Relaxed structures: Fm-3m NaF(100) on P4mm PbTiO3(100)

8 cells of NaF(100) on 5 of PbTiO3(100), with [010] along [02-1]; the film is strained by +1.7% and −4.2% in the plane and +0.7% along its normal. The learned potential PET-MAD placed the film on the substrate, for up to three pairs of terminations. DFT then relaxed up to 6 Å on each side of the interface, with the rest of the substrate held and the rest of the film rigid, and the same atoms of each slab alone.

The interface (64 F, 64 Na, 75 O, 25 Pb and 25 Ti atoms), relaxed in r2SCAN+rVV10:
253
Lattice="-7.7907 4.1329 0 -3.8953 -8.2659 0 0 0 50.4" pbc="T T F"
O -5.845 -5.685 7.109
Pb -7.781 -4.306 7.121
Pb -3.886 -4.306 7.121
O -9.741 -1.552 7.109
O -5.845 -1.552 7.109
O -1.95 -1.552 7.109
Pb -7.781 -0.173 7.121
Pb -3.886 -0.173 7.121
O -5.845 2.581 7.109
Pb -7.781 3.959 7.121
Ti -5.839 -6.052 8.957
O -7.793 -5.687 8.989
O -3.898 -5.687 8.989
O -9.745 -3.694 8.97
O -5.849 -3.694 8.97
O -1.954 -3.694 8.97
Ti -9.735 -1.919 8.957
Ti -5.839 -1.919 8.957
Ti -1.944 -1.919 8.957
O -7.793 -1.554 8.989
O -3.898 -1.554 8.989
O -5.849 0.439 8.97
O -1.954 0.439 8.97
Ti -5.839 2.214 8.957
O -7.793 2.578 8.989
O -5.847 -5.707 10.961
Pb -7.783 -4.147 10.985
Pb -3.887 -4.147 10.985
O -9.742 -1.575 10.961
O -5.847 -1.575 10.961
O -1.951 -1.575 10.961
Pb -7.783 -0.014 10.985
Pb -3.887 -0.015 10.985
O -5.847 2.558 10.961
Pb -7.783 4.118 10.985
Ti -5.843 -6.035 12.895
O -7.791 -5.723 12.895
O -3.895 -5.723 12.895
O -9.738 -3.69 12.895
O -5.843 -3.69 12.895
O -1.948 -3.69 12.895
Ti -9.738 -1.902 12.895
Ti -5.843 -1.902 12.895
Ti -1.948 -1.902 12.895
O -7.791 -1.59 12.895
O -3.895 -1.59 12.895
O -5.843 0.443 12.895
O -1.948 0.443 12.895
Ti -5.843 2.231 12.895
O -7.791 2.542 12.895
Pb -3.895 -8.25 14.843
O -5.843 -5.723 14.843
Pb -7.791 -4.117 14.843
Pb -3.895 -4.117 14.843
O -9.738 -1.59 14.843
O -5.843 -1.59 14.843
O -1.948 -1.59 14.843
Pb -7.791 0.016 14.843
Pb -3.895 0.016 14.843
O -5.843 2.542 14.843
Ti -5.843 -6.035 16.791
O -7.791 -5.723 16.791
O -3.895 -5.723 16.791
O -9.738 -3.69 16.791
O -5.843 -3.69 16.791
O -1.948 -3.69 16.791
Ti -9.738 -1.902 16.791
Ti -5.843 -1.902 16.791
Ti -1.948 -1.902 16.791
O -7.791 -1.59 16.791
O -3.895 -1.59 16.791
O -5.843 0.443 16.791
O -1.948 0.443 16.791
Ti -5.843 2.231 16.791
O -7.791 2.542 16.791
Pb -3.895 -8.25 18.738
O -5.843 -5.723 18.738
Pb -7.791 -4.117 18.738
Pb -3.895 -4.117 18.738
O -9.738 -1.59 18.738
O -5.843 -1.59 18.738
O -1.948 -1.59 18.738
Pb -7.791 0.016 18.738
Pb -3.895 0.016 18.738
O -5.843 2.542 18.738
O -5.83 -3.694 20.63
Ti -9.756 -1.91 20.634
O -7.786 2.534 20.619
Ti -5.848 -6.014 20.678
O -7.804 -5.722 20.692
O -3.891 -5.705 20.694
O -9.75 -3.675 20.686
O -1.927 -3.672 20.679
Ti -5.84 -1.93 20.659
Ti -1.905 -1.903 20.674
O -7.794 -1.584 20.666
O -3.889 -1.602 20.723
O -5.861 0.45 20.71
O -1.947 0.479 20.706
Ti -5.851 2.235 20.675
O -5.869 -5.638 22.642
O -5.909 -1.718 22.632
O -9.717 -1.554 22.611
O -1.82 -1.612 22.645
Pb -7.72 0.046 22.594
Pb -3.815 0.036 22.641
O -5.938 2.499 22.641
Pb -3.945 -4.018 22.717
Pb -7.875 -4.1 22.769
Pb -11.648 -4.055 22.874
Ti -9.694 -1.751 24.406
O -3.846 -1.639 24.393
O -5.782 0.287 24.449
Ti -5.849 -5.934 24.515
O -7.922 -5.739 24.516
Ti -5.823 -1.903 24.502
Ti -1.927 -1.898 24.519
O -1.98 0.557 24.498
Ti -5.867 2.042 24.505
O -3.934 -5.732 24.624
O -9.711 -3.506 24.592
O -5.894 -3.68 24.656
O -2.006 -3.656 24.658
O -7.78 -1.526 24.694
O -7.744 2.495 24.694
Na -3.842 0.27 26.215
F -2.043 -1.203 26.478
F -6.375 -5.892 26.556
Na -8.604 -4.461 26.558
F -5.214 -1.689 26.559
F -5.71 1.778 26.592
Na -4.555 -6.977 26.947
Na -7.031 -0.615 26.938
Na -3.017 -3.051 27.028
Na -5.794 -3.809 27.11
Na -7.756 2.425 27.124
F -3.868 -4.938 27.439
F -10.566 -3.844 27.399
F -7.71 -2.709 27.403
F -8.801 0.37 27.426
Na -9.674 -1.748 27.528
F -3.848 0.319 29.177
F -4.846 -6.984 29.441
Na -6.752 -5.899 29.351
Na -4.874 -1.696 29.405
F -6.761 -0.627 29.443
Na -5.761 1.413 29.366
F -8.658 -4.871 29.54
F -5.788 -3.801 29.459
F -2.949 -2.736 29.451
Na -1.94 -0.731 29.459
F -7.759 2.401 29.458
Na -3.873 -4.87 29.596
Na -10.623 -3.842 29.564
Na -7.737 -2.78 29.569
Na -8.748 0.359 29.582
F -9.692 -1.736 29.69
Na -4.826 -6.923 31.78
F -6.761 -5.894 31.76
Na -8.704 -4.85 31.795
F -3.864 -4.841 31.836
F -10.668 -3.82 31.832
Na -5.806 -3.809 31.783
F -7.734 -2.764 31.834
Na -2.903 -2.766 31.788
F -4.835 -1.717 31.756
Na -6.779 -0.686 31.774
F -1.922 -0.711 31.766
F -8.734 0.349 31.832
Na -3.858 0.336 31.771
F -5.793 1.359 31.76
Na -7.744 2.395 31.787
Na -9.694 -1.743 31.875
F -4.829 -6.905 34.101
Na -6.777 -5.872 34.101
F -8.725 -4.838 34.101
Na -3.856 -4.838 34.101
Na -10.672 -3.805 34.101
F -5.803 -3.805 34.101
Na -7.751 -2.772 34.101
F -2.882 -2.772 34.101
F -9.698 -1.739 34.101
Na -4.829 -1.739 34.101
F -6.777 -0.705 34.101
Na -1.908 -0.705 34.101
Na -8.725 0.328 34.101
F -3.856 0.328 34.101
Na -5.803 1.361 34.101
F -7.751 2.394 34.101
Na -4.829 -6.905 36.389
F -6.777 -5.872 36.389
Na -8.725 -4.838 36.389
F -3.856 -4.838 36.389
F -10.672 -3.805 36.389
Na -5.803 -3.805 36.389
F -7.751 -2.772 36.389
Na -2.882 -2.772 36.389
Na -9.698 -1.739 36.389
F -4.829 -1.739 36.389
Na -6.777 -0.705 36.389
F -1.908 -0.705 36.389
F -8.725 0.328 36.389
Na -3.856 0.328 36.389
F -5.803 1.361 36.389
Na -7.751 2.394 36.389
F -4.829 -6.905 38.677
Na -6.777 -5.872 38.677
F -8.725 -4.838 38.677
Na -3.856 -4.838 38.677
Na -10.672 -3.805 38.677
F -5.803 -3.805 38.677
Na -7.751 -2.772 38.677
F -2.882 -2.772 38.677
F -9.698 -1.739 38.677
Na -4.829 -1.739 38.677
F -6.777 -0.705 38.677
Na -1.908 -0.705 38.677
Na -8.725 0.328 38.677
F -3.856 0.328 38.677
Na -5.803 1.361 38.677
F -7.751 2.394 38.677
Na -4.823 -6.9 40.98
F -6.769 -5.867 40.974
Na -8.718 -4.834 40.98
F -3.848 -4.834 40.974
F -10.664 -3.801 40.974
Na -5.797 -3.801 40.98
F -7.743 -2.768 40.974
Na -2.875 -2.767 40.98
Na -9.692 -1.734 40.98
F -4.821 -1.735 40.974
Na -6.771 -0.701 40.98
F -1.9 -0.701 40.974
F -8.717 0.332 40.974
Na -3.849 0.332 40.98
F -5.795 1.365 40.974
Na -7.744 2.399 40.98
F -4.827 -6.905 43.302
Na -6.776 -5.873 43.263
F -8.723 -4.839 43.302
Na -3.854 -4.84 43.263
Na -10.671 -3.807 43.263
F -5.801 -3.805 43.302
Na -7.749 -2.773 43.263
F -2.879 -2.772 43.302
F -9.696 -1.739 43.302
Na -4.828 -1.74 43.263
F -6.775 -0.706 43.302
Na -1.906 -0.707 43.263
Na -8.723 0.326 43.263
F -3.853 0.328 43.302
Na -5.802 1.36 43.263
F -7.749 2.394 43.302

The strained slab of Fm-3m NaF(100) alone (64 F and 64 Na atoms), relaxed in r2SCAN+rVV10:
128
Lattice="-7.7907 4.1329 0 -3.8953 -8.2659 0 0 0 30.24" pbc="T T F"
Na -4.832 -6.909 7.087
F -6.779 -5.875 7.074
Na -8.727 -4.844 7.089
F -3.856 -4.841 7.074
F -10.674 -3.809 7.074
Na -5.804 -3.808 7.094
F -7.752 -2.776 7.075
Na -2.881 -2.774 7.09
Na -9.7 -1.741 7.092
F -4.83 -1.742 7.074
Na -6.777 -0.71 7.088
F -1.908 -0.708 7.073
F -8.725 0.324 7.074
Na -3.857 0.324 7.092
F -5.805 1.357 7.073
Na -7.752 2.39 7.092
F -4.832 -6.908 9.383
Na -6.779 -5.875 9.381
F -8.727 -4.842 9.384
Na -3.857 -4.842 9.381
Na -10.675 -3.808 9.379
F -5.805 -3.808 9.386
Na -7.754 -2.776 9.378
F -2.882 -2.775 9.384
F -9.7 -1.742 9.385
Na -4.831 -1.743 9.382
F -6.778 -0.709 9.384
Na -1.909 -0.708 9.38
Na -8.726 0.323 9.381
F -3.857 0.325 9.385
Na -5.806 1.356 9.381
F -7.753 2.391 9.385
Na -4.832 -6.908 11.684
F -6.779 -5.874 11.684
Na -8.727 -4.842 11.683
F -3.857 -4.841 11.684
F -10.675 -3.808 11.684
Na -5.805 -3.809 11.685
F -7.753 -2.775 11.683
Na -2.883 -2.775 11.684
Na -9.7 -1.742 11.686
F -4.831 -1.742 11.684
Na -6.779 -0.709 11.683
F -1.91 -0.708 11.684
F -8.726 0.325 11.684
Na -3.858 0.325 11.684
F -5.805 1.358 11.684
Na -7.753 2.391 11.686
F -4.832 -6.907 13.983
Na -6.779 -5.874 13.983
F -8.727 -4.841 13.983
Na -3.858 -4.841 13.983
Na -10.674 -3.808 13.983
F -5.805 -3.808 13.983
Na -7.753 -2.775 13.983
F -2.884 -2.775 13.983
F -9.701 -1.741 13.983
Na -4.831 -1.741 13.983
F -6.779 -0.708 13.983
Na -1.91 -0.708 13.983
Na -8.727 0.325 13.983
F -3.858 0.325 13.983
Na -5.805 1.358 13.983
F -7.753 2.392 13.983
Na -4.832 -6.907 16.271
F -6.779 -5.874 16.271
Na -8.727 -4.841 16.271
F -3.858 -4.841 16.271
F -10.674 -3.808 16.271
Na -5.805 -3.808 16.271
F -7.753 -2.775 16.271
Na -2.884 -2.775 16.271
Na -9.701 -1.741 16.271
F -4.831 -1.741 16.271
Na -6.779 -0.708 16.271
F -1.91 -0.708 16.271
F -8.727 0.325 16.271
Na -3.858 0.325 16.271
F -5.805 1.358 16.271
Na -7.753 2.392 16.271
F -4.832 -6.907 18.559
Na -6.779 -5.874 18.559
F -8.727 -4.841 18.559
Na -3.858 -4.841 18.559
Na -10.674 -3.808 18.559
F -5.805 -3.808 18.559
Na -7.753 -2.775 18.559
F -2.884 -2.775 18.559
F -9.701 -1.741 18.559
Na -4.831 -1.741 18.559
F -6.779 -0.708 18.559
Na -1.91 -0.708 18.559
Na -8.727 0.325 18.559
F -3.858 0.325 18.559
Na -5.805 1.358 18.559
F -7.753 2.392 18.559
Na -4.825 -6.903 20.863
F -6.771 -5.87 20.856
Na -8.72 -4.837 20.863
F -3.85 -4.837 20.856
F -10.667 -3.804 20.856
Na -5.799 -3.803 20.863
F -7.745 -2.771 20.856
Na -2.877 -2.77 20.863
Na -9.694 -1.737 20.863
F -4.824 -1.737 20.856
Na -6.773 -0.704 20.863
F -1.902 -0.704 20.856
F -8.719 0.329 20.856
Na -3.851 0.329 20.863
F -5.798 1.362 20.856
Na -7.746 2.396 20.863
Na -6.778 -5.876 23.146
Na -3.856 -4.843 23.146
Na -10.673 -3.809 23.146
Na -7.752 -2.776 23.146
Na -4.83 -1.743 23.146
Na -1.909 -0.71 23.146
Na -8.725 0.324 23.146
Na -5.804 1.357 23.146
F -4.829 -6.908 23.184
F -8.725 -4.841 23.184
F -5.803 -3.808 23.184
F -2.882 -2.775 23.184
F -9.699 -1.742 23.184
F -6.777 -0.709 23.184
F -3.856 0.325 23.184
F -7.751 2.391 23.184

The interface (64 F, 64 Na, 75 O, 25 Pb and 25 Ti atoms), relaxed in r2SCAN+rVV10:
253
Lattice="-7.7907 4.1329 0 -3.8953 -8.2659 0 0 0 50.4" pbc="T T F"
O -7.788 -5.756 6.974
O -3.892 -5.756 6.974
O -7.788 -1.623 6.974
O -3.892 -1.623 6.974
O -7.788 2.51 6.974
O -9.738 -3.665 7.084
O -5.842 -3.665 7.084
O -1.947 -3.665 7.084
O -5.842 0.468 7.084
O -1.947 0.468 7.084
Ti -5.845 -6.03 7.163
Ti -9.741 -1.897 7.163
Ti -5.845 -1.897 7.163
Ti -1.95 -1.897 7.163
Ti -5.845 2.236 7.163
Pb -3.896 -8.19 8.827
Pb -7.791 -4.057 8.827
Pb -3.896 -4.057 8.827
Pb -7.791 0.076 8.827
Pb -3.896 0.076 8.827
O -5.843 -5.753 8.972
O -9.738 -1.62 8.972
O -5.843 -1.62 8.972
O -1.948 -1.62 8.972
O -5.843 2.512 8.972
O -7.79 -5.717 10.935
O -3.894 -5.717 10.935
O -9.74 -3.671 10.938
O -5.845 -3.671 10.938
O -1.949 -3.671 10.938
O -7.79 -1.584 10.935
O -3.894 -1.584 10.935
O -5.844 0.461 10.938
O -1.949 0.462 10.938
O -7.79 2.549 10.935
Ti -5.849 -6.039 10.958
Ti -9.745 -1.906 10.958
Ti -5.849 -1.906 10.958
Ti -1.954 -1.906 10.958
Ti -5.849 2.227 10.958
Pb -3.895 -8.25 12.871
O -5.843 -5.723 12.871
Pb -7.791 -4.117 12.871
Pb -3.895 -4.117 12.871
O -9.738 -1.59 12.871
O -5.843 -1.59 12.871
O -1.948 -1.59 12.871
Pb -7.791 0.016 12.871
Pb -3.895 0.016 12.871
O -5.843 2.542 12.871
Ti -5.843 -6.035 14.819
O -7.791 -5.723 14.819
O -3.895 -5.723 14.819
O -9.738 -3.69 14.819
O -5.843 -3.69 14.819
O -1.948 -3.69 14.819
Ti -9.738 -1.902 14.819
Ti -5.843 -1.902 14.819
Ti -1.948 -1.902 14.819
O -7.791 -1.59 14.819
O -3.895 -1.59 14.819
O -5.843 0.443 14.819
O -1.948 0.443 14.819
Ti -5.843 2.231 14.819
O -7.791 2.542 14.819
Pb -3.895 -8.25 16.767
O -5.843 -5.723 16.767
Pb -7.791 -4.117 16.767
Pb -3.895 -4.117 16.767
O -9.738 -1.59 16.767
O -5.843 -1.59 16.767
O -1.948 -1.59 16.767
Pb -7.791 0.016 16.767
Pb -3.895 0.016 16.767
O -5.843 2.542 16.767
Ti -5.843 -6.035 18.714
O -7.791 -5.723 18.714
O -3.895 -5.723 18.714
O -9.738 -3.69 18.714
O -5.843 -3.69 18.714
O -1.948 -3.69 18.714
Ti -9.738 -1.902 18.714
Ti -5.843 -1.902 18.714
Ti -1.948 -1.902 18.714
O -7.791 -1.59 18.714
O -3.895 -1.59 18.714
O -5.843 0.443 18.714
O -1.948 0.443 18.714
Ti -5.843 2.231 18.714
O -7.791 2.542 18.714
O -5.853 -5.71 20.646
Pb -7.803 -4.138 20.627
Pb -3.893 -4.134 20.613
O -9.739 -1.57 20.649
O -5.846 -1.58 20.646
O -1.943 -1.583 20.649
Pb -7.789 -0.012 20.626
Pb -3.892 -0.021 20.622
Pb -7.786 4.128 20.612
O -5.836 2.553 20.654
Ti -5.851 -6.04 22.627
O -7.792 -5.696 22.621
O -3.914 -5.691 22.598
O -9.783 -3.686 22.64
O -5.812 -3.72 22.641
O -7.794 -1.59 22.639
O -3.879 -1.573 22.596
O -1.945 0.443 22.629
O -7.785 2.571 22.608
O -1.893 -3.696 22.671
Ti -9.76 -1.898 22.665
Ti -5.83 -1.928 22.658
Ti -1.926 -1.911 22.661
O -5.886 0.429 22.667
Ti -5.853 2.212 22.652
Pb -11.63 -4.154 24.399
Pb -3.999 -4.204 24.45
Pb -7.806 -0.184 24.447
O -5.846 -5.728 24.53
Pb -7.802 -4.335 24.534
O -9.813 -1.552 24.508
O -5.793 -1.61 24.489
O -1.94 -1.51 24.513
Pb -3.834 -0.133 24.467
O -5.826 2.61 24.506
Na -5.869 -6.285 27.002
F -3.959 -7.409 27.224
F -7.813 -5.206 27.171
F -4.851 -4.243 27.211
Na -1.133 -1.238 27.232
F -3.042 -0.081 27.201
Na -2.879 -5.375 27.276
Na -3.952 -2.166 27.338
Na -4.989 1.02 27.336
Na -9.797 -4.27 27.36
F -2.033 -3.289 27.379
Na -6.763 -3.105 27.359
F -8.733 -2.211 27.429
F -6.944 1.97 27.432
F -5.872 -1.05 27.465
Na -7.849 -0.102 27.563
F -5.894 -6.298 29.53
Na -3.969 -7.359 29.567
Na -7.815 -5.252 29.595
F -2.962 -5.309 29.609
Na -4.893 -4.265 29.583
F -9.784 -4.243 29.634
F -6.828 -3.207 29.637
F -3.947 -2.169 29.624
F -1.066 -1.141 29.602
Na -2.985 -0.076 29.574
F -4.92 0.977 29.632
Na -2.018 -3.22 29.658
Na -8.797 -2.194 29.683
Na -5.875 -1.111 29.699
F -7.847 -0.105 29.749
Na -6.895 1.982 29.682
F -3.952 -7.341 31.909
Na -5.893 -6.302 31.901
F -7.835 -5.263 31.921
Na -2.973 -5.282 31.926
Na -9.791 -4.237 31.937
F -4.912 -4.243 31.914
Na -6.855 -3.207 31.938
F -2.007 -3.205 31.946
Na -3.946 -2.169 31.932
Na -1.04 -1.132 31.923
F -2.98 -0.094 31.911
Na -4.92 0.946 31.936
F -8.81 -2.179 31.954
F -5.888 -1.13 31.959
Na -7.846 -0.102 31.981
F -6.876 1.973 31.954
Na -3.948 -7.334 34.236
F -5.896 -6.3 34.236
Na -7.843 -5.267 34.236
F -2.974 -5.267 34.236
F -9.791 -4.234 34.236
Na -4.922 -4.234 34.236
F -6.869 -3.201 34.236
Na -2 -3.201 34.236
Na -8.817 -2.167 34.236
F -3.948 -2.167 34.236
Na -5.896 -1.134 34.236
F -1.026 -1.134 34.236
F -7.843 -0.101 34.236
Na -2.974 -0.101 34.236
F -4.922 0.932 34.236
Na -6.869 1.966 34.236
F -3.948 -7.334 36.524
Na -5.896 -6.3 36.524
F -7.843 -5.267 36.524
Na -2.974 -5.267 36.524
Na -9.791 -4.234 36.524
F -4.922 -4.234 36.524
Na -6.869 -3.201 36.524
F -2 -3.201 36.524
F -8.817 -2.167 36.524
Na -3.948 -2.167 36.524
F -5.896 -1.134 36.524
Na -1.026 -1.134 36.524
Na -7.843 -0.101 36.524
F -2.974 -0.101 36.524
Na -4.922 0.932 36.524
F -6.869 1.966 36.524
Na -3.948 -7.334 38.812
F -5.896 -6.3 38.812
Na -7.843 -5.267 38.812
F -2.974 -5.267 38.812
F -9.791 -4.234 38.812
Na -4.922 -4.234 38.812
F -6.869 -3.201 38.812
Na -2 -3.201 38.812
Na -8.817 -2.167 38.812
F -3.948 -2.167 38.812
Na -5.896 -1.134 38.812
F -1.026 -1.134 38.812
F -7.843 -0.101 38.812
Na -2.974 -0.101 38.812
F -4.922 0.932 38.812
Na -6.869 1.966 38.812
F -3.94 -7.33 41.109
Na -5.889 -6.296 41.116
F -7.835 -5.263 41.109
Na -2.967 -5.263 41.116
Na -9.784 -4.229 41.116
F -4.914 -4.23 41.109
Na -6.863 -3.196 41.116
F -1.992 -3.197 41.109
F -8.809 -2.163 41.109
Na -3.941 -2.163 41.116
F -5.888 -1.13 41.109
Na -1.02 -1.13 41.116
Na -7.837 -0.096 41.116
F -2.966 -0.097 41.109
Na -4.915 0.937 41.116
F -6.861 1.969 41.109
Na -3.946 -7.335 43.399
F -5.893 -6.301 43.438
Na -7.842 -5.269 43.399
F -2.972 -5.268 43.438
F -9.789 -4.234 43.438
Na -4.92 -4.235 43.399
F -6.867 -3.201 43.438
Na -1.999 -3.202 43.399
Na -8.816 -2.169 43.399
F -3.946 -2.168 43.438
Na -5.894 -1.136 43.399
F -1.024 -1.134 43.438
F -7.841 -0.101 43.438
Na -2.972 -0.102 43.399
F -4.92 0.932 43.438
Na -6.868 1.964 43.399
